Relaxed crystal structures

Fe4NiPt2 (I4/mmm), relaxed in r2SCAN:
{"group": "I4/mmm", "cell": {"a": 2.682, "c": 25.246}, "sites": [["Ni", "2a", 0, 0, 0], ["Fe", "4e", 0, 0, 0.4344], ["Pt", "4e", 0, 0, 0.1412], ["Fe", "4e", 0, 0, 0.2848]]}

CmNi (Cmcm), relaxed in r2SCAN:
{"group": "Cmcm", "cell": {"a": 3.725, "b": 10.292, "c": 4.207}, "sites": [["Cm", "4c", 0, 0.1387, 0.25], ["Ni", "4c", 0, 0.4276, 0.25]]}

Fe9Ni2Pt5 (P4/mmm), relaxed in r2SCAN:
{"group": "P4/mmm", "cell": {"a": 7.507, "c": 3.719}, "sites": [["Fe", "1a", 0, 0, 0], ["Pt", "1c", 0.5, 0.5, 0], ["Ni", "2f", 0, 0.5, 0], ["Pt", "4j", 0.2455, 0.2455, 0], ["Fe", "4m", 0.256, 0, 0.5], ["Fe", "4o", 0.2437, 0.5, 0.5]]}

Fe9Ni2Ir5 (P4/mmm), relaxed in r2SCAN:
{"group": "P4/mmm", "cell": {"a": 8.317, "c": 2.982}, "sites": [["Fe", "1a", 0, 0, 0], ["Ir", "1c", 0.5, 0.5, 0], ["Ni", "2f", 0, 0.5, 0], ["Ir", "4j", 0.2491, 0.2491, 0], ["Fe", "4m", 0.2488, 0, 0.5], ["Fe", "4o", 0.2414, 0.5, 0.5]]}

Fe6NiIr3 (R3m), relaxed in r2SCAN:
{"group": "R3m", "cell": {"a": 4.178, "c": 25.59}, "sites": [["Ni", "3a", 0, 0, 0], ["Fe", "3a", 0, 0, 0.1002], ["Ir", "3a", 0, 0, 0.2], ["Fe", "3a", 0, 0, 0.301], ["Ir", "3a", 0, 0, 0.399], ["Fe", "3a", 0, 0, 0.4984], ["Ir", "3a", 0, 0, 0.6016], ["Fe", "3a", 0, 0, 0.7009], ["Fe", "3a", 0, 0, 0.7995], ["Fe", "3a", 0, 0, 0.8991]]}

Cm6NiTe2 (P-62m), relaxed in r2SCAN:
{"group": "P-62m", "cell": {"a": 8.551, "c": 3.984}, "sites": [["Cm", "3f", 0.2355, 0, 0], ["Cm", "3g", 0.5975, 0, 0.5], ["Ni", "1b", 0, 0, 0.5], ["Te", "2c", "1/3", "2/3", 0]]}

Cm6NiSb2 (P-62m), relaxed in r2SCAN:
{"group": "P-62m", "cell": {"a": 8.445, "c": 4.101}, "sites": [["Cm", "3f", 0.2379, 0, 0], ["Cm", "3g", 0.5939, 0, 0.5], ["Ni", "1b", 0, 0, 0.5], ["Sb", "2c", "1/3", "2/3", 0]]}

Cm6NiAs2 (P-62m), relaxed in r2SCAN:
{"group": "P-62m", "cell": {"a": 8.13, "c": 4.034}, "sites": [["Cm", "3f", 0.2449, 0, 0], ["Cm", "3g", 0.5859, 0, 0.5], ["Ni", "1b", 0, 0, 0.5], ["As", "2c", "1/3", "2/3", 0]]}

Cm6NiSi2 (P-62m), relaxed in r2SCAN:
{"group": "P-62m", "cell": {"a": 7.9, "c": 4.186}, "sites": [["Cm", "3f", 0.2509, 0, 0], ["Cm", "3g", 0.5859, 0, 0.5], ["Ni", "1b", 0, 0, 0.5], ["Si", "2c", "1/3", "2/3", 0]]}

Cm6NiSbAs (P-6), relaxed in r2SCAN:
{"group": "P-6", "cell": {"a": 8.307, "c": 4.052}, "sites": [["Cm", "3j", 0.2423, 0.0029, 0], ["Cm", "3k", 0.5958, 0.0139, 0.5], ["Ni", "1b", 0, 0, 0.5], ["Sb", "1c", "1/3", "2/3", 0], ["As", "1e", "2/3", "1/3", 0]]}

Cm6NiSb2 (P-6), relaxed in r2SCAN:
{"group": "P-6", "cell": {"a": 8.133, "c": 4.468}, "sites": [["Cm", "3j", 0.285, 0.0262, 0], ["Cm", "3k", 0.5994, 0.019, 0.5], ["Sb", "1b", 0, 0, 0.5], ["Sb", "1c", "1/3", "2/3", 0], ["Ni", "1e", "2/3", "1/3", 0]]}

Cm6NiSb2 (Immm), relaxed in r2SCAN:
{"group": "Immm", "cell": {"a": 13.521, "b": 4.492, "c": 16.611}, "sites": [["Cm", "2d", 0.5, 0, 0.5], ["Cm", "2b", 0, 0.5, 0.5], ["Cm", "4e", 0.1506, 0, 0], ["Cm", "4f", 0.3263, 0.5, 0], ["Cm", "4i", 0, 0, 0.3076], ["Cm", "8m", 0.3558, 0, 0.3296], ["Ni", "4i", 0, 0, 0.1315], ["Sb", "8m", 0.3291, 0, 0.1401]]}
